Relaxed structures: YIr2GaSi

In YIr2GaSi, one Y atom in 8 was replaced by Sc or Lu. All runs used one cell of 40 atoms, in which the atoms and the lattice relaxed.

YIr2GaSi (P4/nmm), relaxed in PBEsol:
{"group": "P4/nmm", "origin": 2, "cell": {"a": 4.062, "c": 10.228}, "sites": [["Ga", "2b", 0.25, 0.75, 0.5], ["Ir", "2a", 0.25, 0.75, 0], ["Ir", "2c", 0.25, 0.25, 0.6465], ["Si", "2c", 0.25, 0.25, 0.8747], ["Y", "2c", 0.25, 0.25, 0.2455]]}

YIr2GaSi (P4/nmm), relaxed in r2SCAN+SOC:
{"group": "P4/nmm", "origin": 2, "cell": {"a": 4.085, "c": 10.236}, "sites": [["Ga", "2b", 0.25, 0.75, 0.5], ["Ir", "2a", 0.25, 0.75, 0], ["Ir", "2c", 0.25, 0.25, 0.6465], ["Si", "2c", 0.25, 0.25, 0.875], ["Y", "2c", 0.25, 0.25, 0.2468]]}

YIr2GaSi (P4/nmm), relaxed in HSE06:
{"group": "P4/nmm", "origin": 2, "cell": {"a": 4.07, "c": 10.278}, "sites": [["Ga", "2b", 0.25, 0.75, 0.5], ["Ir", "2a", 0.25, 0.75, 0], ["Ir", "2c", 0.25, 0.25, 0.6474], ["Si", "2c", 0.25, 0.25, 0.876], ["Y", "2c", 0.25, 0.25, 0.2442]]}

Sc substituting for Y in YIr2GaSi (P4/nmm), 1 in 8, relaxed in r2SCAN:
{"group": "I4mm", "cell": {"a": 8.093, "c": 20.737}, "sites": [["Ga", "8d", 0, 0.2451, 0.2565], ["Ga", "8d", 0, 0.2536, 0.7431], ["Ir", "2a", 0, 0, 0.3326], ["Ir", "2a", 0, 0, 0.8169], ["Ir", "4b", 0, 0.5, 0.3242], ["Ir", "8c", 0.2282, 0.2282, 0.1755], ["Ir", "8d", 0, 0.2486, 0.9988], ["Ir", "8d", 0, 0.2515, 0.5021], ["Sc", "2a", 0, 0, 0.1103], ["Si", "2a", 0, 0, 0.4432], ["Si", "2a", 0, 0, 0.9344], ["Si", "4b", 0, 0.5, 0.4381], ["Si", "8c", 0.2482, 0.2482, 0.0628], ["Y", "2a", 0, 0, 0.6254], ["Y", "4b", 0, 0.5, 0.1233], ["Y", "8c", 0.2473, 0.2473, 0.8777]]}

Sc substituting for Y in YIr2GaSi (P4/nmm), 1 in 8, relaxed in PBEsol:
{"group": "I4mm", "cell": {"a": 8.04, "c": 20.723}, "sites": [["Ga", "8d", 0, 0.245, 0.2571], ["Ga", "8d", 0, 0.2542, 0.7424], ["Ir", "2a", 0, 0, 0.3332], ["Ir", "2a", 0, 0, 0.8165], ["Ir", "4b", 0, 0.5, 0.3244], ["Ir", "8c", 0.2264, 0.2264, 0.1754], ["Ir", "8d", 0, 0.2484, 0.9986], ["Ir", "8d", 0, 0.2518, 0.5023], ["Sc", "2a", 0, 0, 0.1094], ["Si", "2a", 0, 0, 0.4433], ["Si", "2a", 0, 0, 0.9335], ["Si", "4b", 0, 0.5, 0.4377], ["Si", "8c", 0.248, 0.248, 0.0632], ["Y", "2a", 0, 0, 0.625], ["Y", "4b", 0, 0.5, 0.123], ["Y", "8c", 0.2474, 0.2474, 0.8781]]}

Sc substituting for Y in YIr2GaSi (P4/nmm), 1 in 8, relaxed in HSE06:
{"group": "I4mm", "cell": {"a": 8.046, "c": 20.856}, "sites": [["Ga", "8d", 0, 0.245, 0.2577], ["Ga", "8d", 0, 0.2546, 0.7415], ["Ir", "2a", 0, 0, 0.3347], ["Ir", "2a", 0, 0, 0.8164], ["Ir", "4b", 0, 0.5, 0.3254], ["Ir", "8c", 0.2229, 0.2229, 0.1747], ["Ir", "8d", 0, 0.2485, 0.9985], ["Ir", "8d", 0, 0.2516, 0.5024], ["Sc", "2a", 0, 0, 0.1078], ["Si", "2a", 0, 0, 0.4442], ["Si", "2a", 0, 0, 0.9343], ["Si", "4b", 0, 0.5, 0.4387], ["Si", "8c", 0.2481, 0.2481, 0.0627], ["Y", "2a", 0, 0, 0.6249], ["Y", "4b", 0, 0.5, 0.1226], ["Y", "8c", 0.2469, 0.2469, 0.8785]]}

Lu substituting for Y in YIr2GaSi (P4/nmm), 1 in 8, relaxed in r2SCAN:
{"group": "I4mm", "cell": {"a": 8.131, "c": 20.637}, "sites": [["Ga", "8d", 0, 0.2463, 0.2548], ["Ga", "8d", 0, 0.2526, 0.7451], ["Ir", "2a", 0, 0, 0.3301], ["Ir", "2a", 0, 0, 0.8183], ["Ir", "4b", 0, 0.5, 0.3237], ["Ir", "8c", 0.2354, 0.2354, 0.1762], ["Ir", "8d", 0, 0.2492, 0.9991], ["Ir", "8d", 0, 0.2512, 0.5013], ["Lu", "2a", 0, 0, 0.1154], ["Si", "2a", 0, 0, 0.4416], ["Si", "2a", 0, 0, 0.9351], ["Si", "4b", 0, 0.5, 0.4378], ["Si", "8c", 0.2496, 0.2496, 0.0625], ["Y", "2a", 0, 0, 0.6251], ["Y", "4b", 0, 0.5, 0.1232], ["Y", "8c", 0.248, 0.248, 0.8773]]}

Lu substituting for Y in YIr2GaSi (P4/nmm), 1 in 8, relaxed in PBEsol:
{"group": "I4mm", "cell": {"a": 8.08, "c": 20.616}, "sites": [["Ga", "8d", 0, 0.2461, 0.2553], ["Ga", "8d", 0, 0.253, 0.7446], ["Ir", "2a", 0, 0, 0.3306], ["Ir", "2a", 0, 0, 0.818], ["Ir", "4b", 0, 0.5, 0.3238], ["Ir", "8c", 0.2342, 0.2342, 0.1761], ["Ir", "8d", 0, 0.2491, 0.9989], ["Ir", "8d", 0, 0.2514, 0.5014], ["Lu", "2a", 0, 0, 0.1146], ["Si", "2a", 0, 0, 0.4417], ["Si", "2a", 0, 0, 0.9344], ["Si", "4b", 0, 0.5, 0.4374], ["Si", "8c", 0.2495, 0.2495, 0.0629], ["Y", "2a", 0, 0, 0.6249], ["Y", "4b", 0, 0.5, 0.1229], ["Y", "8c", 0.2481, 0.2481, 0.8776]]}

Lu substituting for Y in YIr2GaSi (P4/nmm), 1 in 8, relaxed in r2SCAN+SOC:
{"group": "I4mm", "cell": {"a": 8.133, "c": 20.601}, "sites": [["Ga", "8d", 0, 0.2466, 0.2541], ["Ga", "8d", 0, 0.2523, 0.7458], ["Ir", "2a", 0, 0, 0.3292], ["Ir", "2a", 0, 0, 0.8191], ["Ir", "4b", 0, 0.5, 0.3237], ["Ir", "8c", 0.2376, 0.2376, 0.1762], ["Ir", "8d", 0, 0.2492, 0.9993], ["Ir", "8d", 0, 0.2511, 0.5011], ["Lu", "2a", 0, 0, 0.1168], ["Si", "2a", 0, 0, 0.4409], ["Si", "2a", 0, 0, 0.9352], ["Si", "4b", 0, 0.5, 0.4376], ["Si", "8c", 0.2496, 0.2496, 0.0627], ["Y", "2a", 0, 0, 0.6252], ["Y", "4b", 0, 0.5, 0.1235], ["Y", "8c", 0.2482, 0.2482, 0.8769]]}

Lu substituting for Y in YIr2GaSi (P4/nmm), 1 in 8, relaxed in HSE06:
{"group": "I4mm", "cell": {"a": 8.089, "c": 20.748}, "sites": [["Ga", "8d", 0, 0.2461, 0.2562], ["Ga", "8d", 0, 0.2535, 0.7435], ["Ir", "2a", 0, 0, 0.3322], ["Ir", "2a", 0, 0, 0.8177], ["Ir", "4b", 0, 0.5, 0.3247], ["Ir", "8c", 0.2307, 0.2307, 0.1756], ["Ir", "8d", 0, 0.2493, 0.9988], ["Ir", "8d", 0, 0.2513, 0.5015], ["Lu", "2a", 0, 0, 0.1125], ["Si", "2a", 0, 0, 0.4427], ["Si", "2a", 0, 0, 0.9351], ["Si", "4b", 0, 0.5, 0.4382], ["Si", "8c", 0.2499, 0.2499, 0.0623], ["Y", "2a", 0, 0, 0.6249], ["Y", "4b", 0, 0.5, 0.1225], ["Y", "8c", 0.2474, 0.2474, 0.8781]]}
